Relaxed structures from a DFT study of the etch step *NbCl3 + *Cl → NbCl4(g) (the Nb is an adatom, and takes Cl from the terrace) on Nb(110) with 3.3 Cl per nm² on its terrace

They can include metastable forms and reference structures, such as a clean host or a free molecule. Learned potentials proposed many of the starting structures, and made any amorphous part.

A slab (Cl7Nb65), relaxed in r2SCAN+rVV10 with the first 32 atoms held:
72
Lattice="11.4108 0 0 -3.8036 10.7582 0 0 0 22.5" pbc="T T F"
Nb 0.951 1.345 6
Nb 3.804 1.345 6
Nb 6.656 1.345 6
Nb 9.509 1.345 6
Nb 0 4.034 6
Nb 2.853 4.034 6
Nb 5.705 4.034 6
Nb 8.558 4.034 6
Nb -0.951 6.724 6
Nb 1.902 6.724 6
Nb 4.755 6.724 6
Nb 7.607 6.724 6
Nb -1.902 9.413 6
Nb 0.951 9.413 6
Nb 3.804 9.413 6
Nb 6.656 9.413 6
Nb 0 0 8.329
Nb 2.853 0 8.329
Nb 5.705 0 8.329
Nb 8.558 0 8.329
Nb -0.951 2.69 8.329
Nb 1.902 2.69 8.329
Nb 4.755 2.69 8.329
Nb 7.607 2.69 8.329
Nb -1.902 5.379 8.329
Nb 0.951 5.379 8.329
Nb 3.804 5.379 8.329
Nb 6.656 5.379 8.329
Nb -2.853 8.069 8.329
Nb 0 8.069 8.329
Nb 2.853 8.069 8.329
Nb 5.705 8.069 8.329
Nb 3.791 1.334 10.631
Nb -0.993 6.729 10.632
Nb 1.877 6.734 10.576
Nb 7.611 6.74 10.631
Nb 3.798 9.425 10.643
Nb 6.642 9.391 10.6
Nb 0.931 9.464 10.56
Nb 0.957 1.339 10.663
Nb 9.519 1.343 10.659
Nb 6.667 1.354 10.686
Nb -0.017 4.021 10.679
Nb 2.897 4.033 10.658
Nb 5.722 4.026 10.712
Nb 8.553 4.028 10.687
Nb 4.772 6.694 10.697
Nb -1.924 9.43 10.668
Nb 0.893 5.409 12.793
Nb 2.747 8.136 12.802
Nb 4.748 2.575 12.914
Nb 6.748 5.446 12.896
Nb -0.091 8.174 12.874
Nb 4.822 10.747 12.914
Nb 7.549 10.655 12.929
Nb 2.813 0.081 12.953
Nb 10.463 2.598 12.998
Nb 2.003 2.712 12.989
Nb 5.697 8.077 12.973
Nb 8.435 8.094 12.967
Nb 1.83 10.724 13.003
Nb 7.685 2.675 13.129
Nb 3.826 5.335 13.094
Nb 9.483 5.378 13.112
Nb 1.382 7.058 14.748
Cl 0.887 1.291 14.791
Cl 5.675 4.076 14.76
Cl 7.154 0.798 14.874
Cl 4.037 7.271 14.917
Cl 9.27 3.662 14.992
Cl 2.114 4.501 14.971
Cl -1.33 7.197 14.951

A slab (Cl7Nb65), relaxed in r2SCAN+rVV10 with the first 32 atoms held:
72
Lattice="11.4108 0 0 -3.8036 10.7582 0 0 0 22.5" pbc="T T F"
Nb 0.951 1.345 6
Nb 3.804 1.345 6
Nb 6.656 1.345 6
Nb 9.509 1.345 6
Nb 0 4.034 6
Nb 2.853 4.034 6
Nb 5.705 4.034 6
Nb 8.558 4.034 6
Nb -0.951 6.724 6
Nb 1.902 6.724 6
Nb 4.755 6.724 6
Nb 7.607 6.724 6
Nb -1.902 9.413 6
Nb 0.951 9.413 6
Nb 3.804 9.413 6
Nb 6.656 9.413 6
Nb 0 0 8.329
Nb 2.853 0 8.329
Nb 5.705 0 8.329
Nb 8.558 0 8.329
Nb -0.951 2.69 8.329
Nb 1.902 2.69 8.329
Nb 4.755 2.69 8.329
Nb 7.607 2.69 8.329
Nb -1.902 5.379 8.329
Nb 0.951 5.379 8.329
Nb 3.804 5.379 8.329
Nb 6.656 5.379 8.329
Nb -2.853 8.069 8.329
Nb 0 8.069 8.329
Nb 2.853 8.069 8.329
Nb 5.705 8.069 8.329
Nb -0.01 4.025 10.645
Nb 5.708 4.017 10.639
Nb -0.935 6.708 10.65
Nb 1.882 6.747 10.645
Nb 4.758 6.714 10.583
Nb 7.657 6.723 10.577
Nb 0.953 1.343 10.672
Nb 9.484 1.334 10.664
Nb 3.806 1.351 10.659
Nb 6.649 1.351 10.672
Nb 2.843 4.015 10.665
Nb 8.567 4.021 10.674
Nb -1.89 9.4 10.662
Nb 0.948 9.417 10.676
Nb 3.778 9.422 10.654
Nb 6.674 9.409 10.651
Nb 5.683 0.024 12.833
Nb 3.788 5.338 12.808
Nb 5.789 8.012 12.85
Nb -3.764 10.745 12.804
Nb -1.855 5.355 12.868
Nb 6.713 5.359 12.9
Nb 7.605 2.633 13.045
Nb 10.426 2.646 13.037
Nb 1.879 2.656 13.021
Nb 0.884 5.421 13.005
Nb 8.543 7.963 13.003
Nb -0.033 8.084 12.968
Nb 2.804 8.1 13.027
Nb 2.856 0.031 13.076
Nb 4.755 2.72 13.109
Nb 4.703 10.73 13.052
Nb 5.11 6.332 14.786
Cl 9.058 1.597 14.943
Cl 0.369 3.736 14.872
Cl 2.426 6.327 14.933
Cl -1.545 9.063 14.886
Cl 3.333 1.702 14.968
Cl 6.207 3.89 15.013
Cl 4.447 8.865 14.959

A slab (Cl7Nb65), relaxed in r2SCAN+rVV10 with the first 32 atoms held:
72
Lattice="11.4108 0 0 -3.8036 10.7582 0 0 0 22.5" pbc="T T F"
Nb 0.951 1.345 6
Nb 3.804 1.345 6
Nb 6.656 1.345 6
Nb 9.509 1.345 6
Nb 0 4.034 6
Nb 2.853 4.034 6
Nb 5.705 4.034 6
Nb 8.558 4.034 6
Nb -0.951 6.724 6
Nb 1.902 6.724 6
Nb 4.755 6.724 6
Nb 7.607 6.724 6
Nb -1.902 9.413 6
Nb 0.951 9.413 6
Nb 3.804 9.413 6
Nb 6.656 9.413 6
Nb 0 0 8.329
Nb 2.853 0 8.329
Nb 5.705 0 8.329
Nb 8.558 0 8.329
Nb -0.951 2.69 8.329
Nb 1.902 2.69 8.329
Nb 4.755 2.69 8.329
Nb 7.607 2.69 8.329
Nb -1.902 5.379 8.329
Nb 0.951 5.379 8.329
Nb 3.804 5.379 8.329
Nb 6.656 5.379 8.329
Nb -2.853 8.069 8.329
Nb 0 8.069 8.329
Nb 2.853 8.069 8.329
Nb 5.705 8.069 8.329
Nb 0.008 4.048 10.608
Nb 2.796 4.034 10.568
Nb 5.673 4.043 10.577
Nb -0.955 6.718 10.584
Nb 7.606 6.747 10.643
Nb 4.731 6.758 10.632
Nb 0.945 1.33 10.686
Nb 3.795 1.342 10.686
Nb 9.524 1.333 10.711
Nb 6.701 1.355 10.666
Nb 8.588 4.007 10.688
Nb 1.886 6.753 10.669
Nb -1.89 9.418 10.652
Nb 0.97 9.424 10.677
Nb 3.786 9.401 10.656
Nb 6.661 9.416 10.685
Nb 4.655 2.784 12.838
Nb 6.616 5.425 12.766
Nb -0.836 2.743 12.895
Nb -1.834 5.388 12.936
Nb 0.841 5.42 12.893
Nb 3.672 5.441 12.883
Nb -0.029 8.014 12.925
Nb -2.766 8.072 12.924
Nb 4.734 10.663 12.908
Nb 5.791 0.086 13.006
Nb 1.89 2.739 13.012
Nb 2.81 8.167 13.038
Nb -0.941 10.679 12.987
Nb 7.649 2.663 13.091
Nb 5.673 8.053 13.11
Nb -3.741 10.715 13.128
Cl 9.477 1.385 14.76
Nb 5.282 4.502 14.761
Cl 0.886 9.421 14.81
Cl 1.632 1.069 14.921
Cl 8.008 4.656 14.892
Cl 7.261 8.863 14.941
Cl 5.928 1.995 14.998
Cl 4.178 6.919 15.006

A slab (Cl3Nb64), relaxed in r2SCAN+rVV10 with the first 32 atoms held:
67
Lattice="11.4108 0 0 -3.8036 10.7582 0 0 0 22.5" pbc="T T F"
Nb 0.951 1.345 6
Nb 3.804 1.345 6
Nb 6.656 1.345 6
Nb 9.509 1.345 6
Nb 0 4.034 6
Nb 2.853 4.034 6
Nb 5.705 4.034 6
Nb 8.558 4.034 6
Nb -0.951 6.724 6
Nb 1.902 6.724 6
Nb 4.755 6.724 6
Nb 7.607 6.724 6
Nb -1.902 9.413 6
Nb 0.951 9.413 6
Nb 3.804 9.413 6
Nb 6.656 9.413 6
Nb 0 0 8.329
Nb 2.853 0 8.329
Nb 5.705 0 8.329
Nb 8.558 0 8.329
Nb -0.951 2.69 8.329
Nb 1.902 2.69 8.329
Nb 4.755 2.69 8.329
Nb 7.607 2.69 8.329
Nb -1.902 5.379 8.329
Nb 0.951 5.379 8.329
Nb 3.804 5.379 8.329
Nb 6.656 5.379 8.329
Nb -2.853 8.069 8.329
Nb 0 8.069 8.329
Nb 2.853 8.069 8.329
Nb 5.705 8.069 8.329
Nb 6.654 1.369 10.638
Nb 0.01 4.041 10.607
Nb 2.847 4.041 10.643
Nb 5.698 4.046 10.632
Nb -0.94 6.693 10.617
Nb 4.755 6.716 10.623
Nb 3.785 1.347 10.667
Nb 9.504 1.335 10.712
Nb 0.937 1.359 10.651
Nb 8.555 4.024 10.674
Nb 1.91 6.729 10.653
Nb 7.621 6.725 10.664
Nb -1.89 9.407 10.693
Nb 0.956 9.416 10.696
Nb 3.799 9.4 10.656
Nb 6.662 9.422 10.727
Nb 2.813 0.021 12.92
Nb 5.749 0.075 12.927
Nb -0.911 2.746 12.942
Nb 1.853 2.702 12.894
Nb 4.718 2.737 12.859
Nb 7.521 2.708 12.941
Nb -1.859 5.364 12.869
Nb 0.968 5.358 12.88
Nb 3.813 5.412 12.892
Nb 6.643 5.376 12.852
Nb -2.759 8.005 12.916
Nb -0.007 7.976 12.943
Nb 2.922 8.029 12.908
Nb 0.083 0.048 12.992
Nb 5.666 8.03 12.954
Nb 4.652 10.726 12.958
Cl 9.154 1.609 14.783
Cl 7.124 9.074 14.792
Cl 0.657 9.617 14.756

A slab (Cl7Nb65), relaxed in r2SCAN+rVV10 with the first 32 atoms held:
72
Lattice="11.4108 0 0 -3.8036 10.7582 0 0 0 22.5" pbc="T T F"
Nb 0.951 1.345 6
Nb 3.804 1.345 6
Nb 6.656 1.345 6
Nb 9.509 1.345 6
Nb 0 4.034 6
Nb 2.853 4.034 6
Nb 5.705 4.034 6
Nb 8.558 4.034 6
Nb -0.951 6.724 6
Nb 1.902 6.724 6
Nb 4.755 6.724 6
Nb 7.607 6.724 6
Nb -1.902 9.413 6
Nb 0.951 9.413 6
Nb 3.804 9.413 6
Nb 6.656 9.413 6
Nb 0 0 8.329
Nb 2.853 0 8.329
Nb 5.705 0 8.329
Nb 8.558 0 8.329
Nb -0.951 2.69 8.329
Nb 1.902 2.69 8.329
Nb 4.755 2.69 8.329
Nb 7.607 2.69 8.329
Nb -1.902 5.379 8.329
Nb 0.951 5.379 8.329
Nb 3.804 5.379 8.329
Nb 6.656 5.379 8.329
Nb -2.853 8.069 8.329
Nb 0 8.069 8.329
Nb 2.853 8.069 8.329
Nb 5.705 8.069 8.329
Nb 0.935 1.315 10.609
Nb 6.65 1.345 10.583
Nb 3.821 1.357 10.606
Nb 9.505 1.363 10.64
Nb 2.862 3.988 10.619
Nb 1.919 6.694 10.615
Nb 4.792 6.72 10.618
Nb 3.817 9.418 10.634
Nb 0.008 4.038 10.695
Nb 5.721 4.037 10.692
Nb 8.56 4.059 10.684
Nb 7.599 6.7 10.655
Nb -0.954 6.762 10.678
Nb -1.913 9.408 10.697
Nb 0.917 9.424 10.684
Nb 6.657 9.42 10.698
Nb 2.91 8.079 12.784
Nb 2.81 0.125 12.912
Nb 5.69 0.079 12.923
Nb 8.525 0.081 12.915
Nb 1.866 2.595 12.903
Nb 4.829 2.586 12.905
Nb 7.56 2.633 12.935
Nb 10.458 2.637 12.891
Nb 1.051 5.339 12.942
Nb 8.473 7.999 12.911
Nb 11.367 0.071 13.04
Nb 3.917 5.351 12.96
Nb -1.845 5.492 13.028
Nb 6.742 5.372 13.06
Nb 5.675 8.03 13.103
Nb -0.042 8.101 13.113
Cl 8.456 4.059 14.814
Cl -1.878 9.381 14.766
Cl 2.669 4.054 14.875
Nb 2.453 6.645 14.869
Cl 1.706 9.135 14.931
Cl 6.016 9.842 14.896
Cl -0.116 6.325 15.083
Cl 5.147 6.35 15.079

A slab (Cl7Nb65), relaxed in r2SCAN+rVV10 with the first 32 atoms held:
72
Lattice="11.4108 0 0 -3.8036 10.7582 0 0 0 22.5" pbc="T T F"
Nb 0.951 1.345 6
Nb 3.804 1.345 6
Nb 6.656 1.345 6
Nb 9.509 1.345 6
Nb 0 4.034 6
Nb 2.853 4.034 6
Nb 5.705 4.034 6
Nb 8.558 4.034 6
Nb -0.951 6.724 6
Nb 1.902 6.724 6
Nb 4.755 6.724 6
Nb 7.607 6.724 6
Nb -1.902 9.413 6
Nb 0.951 9.413 6
Nb 3.804 9.413 6
Nb 6.656 9.413 6
Nb 0 0 8.329
Nb 2.853 0 8.329
Nb 5.705 0 8.329
Nb 8.558 0 8.329
Nb -0.951 2.69 8.329
Nb 1.902 2.69 8.329
Nb 4.755 2.69 8.329
Nb 7.607 2.69 8.329
Nb -1.902 5.379 8.329
Nb 0.951 5.379 8.329
Nb 3.804 5.379 8.329
Nb 6.656 5.379 8.329
Nb -2.853 8.069 8.329
Nb 0 8.069 8.329
Nb 2.853 8.069 8.329
Nb 5.705 8.069 8.329
Nb 0.934 1.326 10.587
Nb -0.007 4.047 10.645
Nb 2.803 4.032 10.626
Nb 5.673 4.046 10.616
Nb 8.563 4.007 10.636
Nb -0.934 6.714 10.645
Nb 4.744 6.757 10.619
Nb 9.503 1.336 10.651
Nb 3.796 1.357 10.668
Nb 6.674 1.354 10.662
Nb 1.899 6.733 10.708
Nb 7.616 6.736 10.656
Nb -1.888 9.397 10.654
Nb 0.973 9.431 10.663
Nb 3.797 9.412 10.675
Nb 6.668 9.411 10.677
Nb 2.786 0.014 12.842
Nb 6.66 5.443 12.811
Nb 4.772 10.731 12.842
Nb -0.881 2.634 12.861
Nb 1.808 2.642 12.912
Nb 4.673 2.736 12.935
Nb 0.051 0.009 12.991
Nb 5.772 0.068 13.032
Nb -1.865 5.329 12.983
Nb 0.878 5.373 12.995
Nb 3.752 5.453 12.96
Nb -2.808 8.078 12.964
Nb 0.005 8.081 13.015
Nb 2.845 8.132 13.039
Nb 7.638 2.675 13.053
Nb 5.687 8.026 13.083
Cl 2.885 3.895 14.892
Nb 5.438 4.429 14.871
Cl -0.613 6.474 14.893
Cl 7.169 9.107 14.885
Cl 1.289 9.253 14.888
Cl 6.049 1.904 15.033
Cl 8.004 4.504 14.966
Cl 4.32 6.93 15.061

A slab (Cl7Nb65), relaxed in r2SCAN+rVV10 with the first 32 atoms held:
72
Lattice="11.4108 0 0 -3.8036 10.7582 0 0 0 22.5" pbc="T T F"
Nb 0.951 1.345 6
Nb 3.804 1.345 6
Nb 6.656 1.345 6
Nb 9.509 1.345 6
Nb 0 4.034 6
Nb 2.853 4.034 6
Nb 5.705 4.034 6
Nb 8.558 4.034 6
Nb -0.951 6.724 6
Nb 1.902 6.724 6
Nb 4.755 6.724 6
Nb 7.607 6.724 6
Nb -1.902 9.413 6
Nb 0.951 9.413 6
Nb 3.804 9.413 6
Nb 6.656 9.413 6
Nb 0 0 8.329
Nb 2.853 0 8.329
Nb 5.705 0 8.329
Nb 8.558 0 8.329
Nb -0.951 2.69 8.329
Nb 1.902 2.69 8.329
Nb 4.755 2.69 8.329
Nb 7.607 2.69 8.329
Nb -1.902 5.379 8.329
Nb 0.951 5.379 8.329
Nb 3.804 5.379 8.329
Nb 6.656 5.379 8.329
Nb -2.853 8.069 8.329
Nb 0 8.069 8.329
Nb 2.853 8.069 8.329
Nb 5.705 8.069 8.329
Nb 0.943 1.321 10.585
Nb 3.809 1.344 10.647
Nb 6.635 1.362 10.65
Nb 2.864 3.993 10.615
Nb 1.918 6.703 10.613
Nb 4.798 6.721 10.612
Nb 0.919 9.418 10.639
Nb 3.809 9.429 10.647
Nb 9.494 1.346 10.651
Nb 0.021 4.032 10.669
Nb 5.722 4.032 10.698
Nb 8.576 4.048 10.665
Nb -0.96 6.742 10.674
Nb 7.615 6.708 10.683
Nb -1.914 9.405 10.66
Nb 6.65 9.419 10.671
Nb 2.913 8.097 12.8
Nb 2.784 0.044 12.872
Nb 8.556 0.031 12.924
Nb -0.891 2.619 12.902
Nb 1.881 2.593 12.913
Nb 1.025 5.334 12.924
Nb 3.871 5.355 12.949
Nb 8.514 8.084 12.879
Nb 0.002 0.048 12.983
Nb 5.642 0.037 12.994
Nb 4.753 2.626 13.002
Nb 7.603 2.697 13.023
Nb -1.89 5.445 13.021
Nb 6.712 5.356 12.982
Nb -0.043 8.104 13.048
Nb 5.667 8.035 13.073
Cl 9.106 3.667 14.837
Cl 6.247 1.655 14.916
Cl 2.717 4.014 14.893
Nb 2.367 6.603 14.859
Cl 6.194 9.797 14.868
Cl -0.229 6.364 15.019
Cl 5.134 6.355 15.03
Cl 1.588 9.053 14.953
